Relaxed structures from a DFT study of the aqueous equilibrium [Y(H2O)8]³⁺ + C4H4O6²⁻ ⇌ [Y(C4H4O6)(H2O)5]⁺ + 3 H2O; ligand, in any protonation state: L-tartrate

They can include metastable forms and fragments. Learned potentials proposed many of the starting structures.

A dissolved species (4 C, 16 H, 12 O and 1 Y atoms, charge +1, singlet), relaxed in B3LYP-D4 in a continuum of water:
33
pbc="F F F"
Y -0.823 -0.547 0.692
O 1.259 -0.052 1.605
C 2.083 0.783 1.099
O 3.263 0.937 1.447
C 1.528 1.652 -0.045
O 0.108 1.502 -0.058
C 2.166 1.29 -1.396
O 2.188 -0.134 -1.557
C 1.405 1.925 -2.596
O 0.135 1.777 -2.608
O 2.069 2.507 -3.473
H 1.781 2.704 0.163
H 3.196 1.671 -1.39
O -2.591 -2.161 0.532
O -1.471 0.462 2.77
O -1.323 -0.442 -1.706
O -2.798 0.806 0.359
O -0.381 -2.334 2.266
O 0.635 -2.049 -0.475
H -2.375 -3.107 0.504
H 1.258 -1.436 -0.941
H 0.418 -2.195 2.801
H -3.024 0.938 -0.576
H -0.936 0.247 3.551
H -1.167 -1.271 -2.184
H 2.75 -0.365 -2.313
H -1.084 -2.553 2.899
H 1.189 -2.59 0.109
H -0.179 1.74 -0.985
H -2.396 0.392 3.057
H -0.785 0.241 -2.173
H -2.823 1.689 0.763
H -3.277 -2.025 -0.141

A dissolved species (4 C, 14 H, 11 O and 1 Y atoms, charge +1, singlet), relaxed in B3LYP-D4 in a continuum of water:
30
pbc="F F F"
Y -0.314 0.851 -0.269
O 0.801 -0.635 -1.664
C 0.883 -1.892 -1.44
O 1.576 -2.694 -2.083
C 0.077 -2.4 -0.235
O -1.002 -1.484 -0.046
C 0.936 -2.483 1.053
O 1.756 -3.627 1.015
C 1.775 -1.218 1.323
O 2.953 -1.381 1.681
O 1.199 -0.089 1.184
H -0.312 -3.406 -0.448
H 0.218 -2.557 1.893
O 0.678 2.583 1.113
O -1.929 0.78 1.493
O -1.731 2.819 -0.552
O -1.836 0.534 -2.109
O 0.935 2.163 -1.838
H -1.562 -1.764 0.696
H 2.639 -3.33 1.311
H 0.146 3.308 1.477
H 1.173 2.209 1.86
H -1.8 0.132 2.205
H -2.181 1.608 1.931
H -1.819 3.451 0.179
H -1.573 3.358 -1.344
H -2.739 0.882 -2.044
H -1.92 -0.368 -2.459
H 1.374 2.971 -1.527
H 1.596 1.679 -2.359

A dissolved species (4 C, 18 H, 13 O and 1 Y atoms, charge +1, singlet), relaxed in B3LYP-D4 in a continuum of water:
36
pbc="F F F"
Y 0.207 0.839 -0.623
O -2.01 0.283 0.037
C -2.314 -0.499 0.995
O -3.453 -0.92 1.256
C -1.145 -0.945 1.893
O -0.012 -0.143 1.565
C -0.859 -2.449 1.751
O -0.782 -2.79 0.365
C 0.465 -2.833 2.468
O 0.426 -3.692 3.369
O 1.513 -2.223 2.07
H -1.429 -0.765 2.942
H -1.69 -2.992 2.222
O -1.339 1.544 -2.35
O 1.895 -0.99 -0.391
O 1.634 0.666 -2.61
O -0.472 -1.202 -1.792
O 1.011 3.081 -1.402
O -0.806 2.638 0.677
O 2.027 1.698 0.752
H 0.789 -0.649 1.849
H -0.745 -3.754 0.266
H -2.264 1.464 -2.063
H -1.254 2.432 -2.729
H 2.823 -0.714 -0.418
H 1.803 -1.539 0.425
H 1.794 -0.25 -2.887
H 1.317 1.122 -3.406
H -1.348 -1.108 -2.196
H -0.596 -1.861 -1.065
H 1.665 3.115 -2.118
H 0.353 3.759 -1.622
H -0.641 3.584 0.54
H -1.769 2.536 0.745
H 2.705 1.094 1.093
H 2.501 2.463 0.391

A dissolved species (4 C, 12 H, 10 O and 1 Y atoms, charge +1, singlet), relaxed in B3LYP-D4 in a continuum of water:
27
pbc="F F F"
Y -0.465 0.798 0.644
O -1.248 0.264 -1.439
C -0.895 -0.8 -2.064
O -1.159 -1.061 -3.243
C -0.036 -1.78 -1.249
O -0.355 -1.551 0.126
C 1.484 -1.58 -1.487
O 1.852 -2.147 -2.721
C 1.958 -0.114 -1.398
O 2.764 0.278 -2.255
O 1.511 0.594 -0.431
H -0.287 -2.813 -1.529
H 1.99 -2.11 -0.656
O 0.707 -0.066 2.538
O -1.969 2.56 0.14
O -2.332 -0.01 1.854
O 0.424 2.756 1.672
H 0.166 -2.133 0.705
H 2.448 -1.499 -3.145
H 0.251 -0.699 3.115
H 1.583 -0.449 2.368
H -2.748 2.386 -0.412
H -2.248 3.204 0.811
H -2.309 -0.871 2.302
H -2.837 0.584 2.434
H 0.485 3.584 1.167
H 1.262 2.676 2.155

A dissolved species with 12 outer waters (4 C, 38 H, 23 O and 1 Y atoms, charge +1, singlet), relaxed in B3LYP-D4 in a continuum of water:
66
pbc="F F F"
Y -0.281 0.626 0.996
O 0.812 -0.859 -0.471
C 1.162 -2.036 -0.14
O 1.785 -2.826 -0.883
C 0.814 -2.453 1.294
O -0.307 -1.713 1.749
C 1.985 -2.187 2.269
O 3.033 -3.1 2.038
C 2.508 -0.736 2.228
O 3.742 -0.577 2.225
O 1.644 0.2 2.227
H 0.6 -3.531 1.319
H 1.562 -2.331 3.281
O 0.064 2.541 2.47
O -1.983 0.557 2.649
O -1.641 2.363 0.034
O -2.134 -0.33 -0.252
O 1.307 1.897 -0.217
H -1.143 -2.19 1.485
H 3.85 -2.565 2.038
H -0.02 3.402 1.988
H 0.961 2.523 2.836
H -2.409 -0.28 2.982
H -1.853 1.131 3.418
H -1.365 3.267 0.317
H -1.541 2.352 -0.949
H -2.846 0.309 -0.406
H -2.012 -0.825 -1.119
H 1.132 2.736 -0.697
H 2.101 1.483 -0.642
O -1.596 7.061 1.533
H -2.279 7.373 0.918
H -0.964 7.795 1.587
O 0.762 -5.363 -0.813
H 1.264 -4.512 -0.818
H 1.097 -5.86 -1.574
O 3.38 -1.533 -2.68
H 2.749 -2.037 -2.108
H 2.949 -1.483 -3.547
O -0.433 4.665 0.864
H 0.037 4.738 0.007
H -0.84 5.542 1.059
O -3.11 -1.748 3.49
H -4.052 -1.666 3.701
H -3.073 -2.31 2.689
O 0.298 -0.065 -2.998
H 0.638 -0.338 -2.108
H 1.069 -0.063 -3.584
O -2.592 -2.808 0.945
H -2.734 -1.952 0.49
H -2.32 -3.427 0.222
O -1.693 -4.24 -1.219
H -2.288 -4.896 -1.611
H -0.824 -4.705 -1.099
O 3.542 0.841 -1.31
H 3.473 0.015 -1.853
H 4.012 1.476 -1.87
O -1.872 -1.741 -2.468
H -1.676 -2.644 -2.13
H -1.043 -1.382 -2.845
O 0.644 4.17 -1.647
H 0.021 3.625 -2.184
H 1.296 4.532 -2.265
O -1.068 2.283 -2.654
H -0.572 1.444 -2.833
H -1.731 2.361 -3.356

A dissolved species with 12 outer waters (4 C, 40 H, 24 O and 1 Y atoms, charge +1, singlet), relaxed in B3LYP-D4 in a continuum of water:
69
pbc="F F F"
Y -0.453 0.081 0.222
O 0.794 -1.439 -1.136
C 0.884 -2.699 -0.96
O 1.238 -3.511 -1.834
C 0.509 -3.147 0.454
O -0.612 -2.361 0.816
C 1.693 -2.919 1.436
O 2.747 -3.809 1.136
C 2.176 -1.462 1.426
O 3.395 -1.248 1.211
O 1.317 -0.562 1.643
H 0.26 -4.218 0.463
H 1.301 -3.118 2.449
O 0.41 1.993 1.774
O -1.677 0.071 2.257
O -1.889 1.962 -0.139
O -1.015 0.325 -2.222
O 1.323 1.396 -0.752
H -1.047 -2.719 1.638
H 3.542 -3.256 1.015
H 0.315 2.896 1.385
H 1.373 1.845 1.831
H -2.507 -0.426 2.406
H -1.45 0.567 3.077
H -2.12 2.532 0.633
H -1.537 2.582 -0.82
H -0.5 0.985 -2.732
H -0.859 -0.517 -2.698
H 2.08 1.531 -0.135
H 1.715 0.989 -1.554
O -2.699 -0.857 -0.284
H -2.67 -1.64 -0.906
H -3.2 -0.172 -0.754
O -1.949 -3.352 2.898
H -2.751 -2.799 2.753
H -1.598 -3.07 3.756
O -2.561 -2.962 -1.913
H -1.908 -2.722 -2.613
H -3.385 -3.154 -2.386
O 0.651 2.056 -3.716
H 0.449 2.07 -4.663
H 1.367 1.391 -3.598
O 0.031 4.478 0.664
H 0.692 5.181 0.741
H -0.105 4.321 -0.299
O 2.297 -0.06 -2.931
H 1.699 -0.695 -2.467
H 3.166 -0.215 -2.493
O 3.26 1.579 1.184
H 4.102 2.033 1.032
H 3.468 0.618 1.243
O -2.379 3.787 1.873
H -2.176 3.403 2.74
H -1.545 4.224 1.593
O -0.668 3.732 -1.897
H -1.204 4.345 -2.422
H -0.136 3.218 -2.544
O -3.879 -1.582 2.076
H -4.818 -1.377 2.196
H -3.659 -1.383 1.135
O -0.642 1.619 4.256
H -1.164 2.368 4.581
H -0.185 1.946 3.443
O 4.504 -0.688 -1.359
H 5.117 0.042 -1.185
H 4.099 -0.883 -0.488
O -0.586 -2.151 -3.645
H -0.632 -2.355 -4.591
H 0.189 -2.639 -3.298
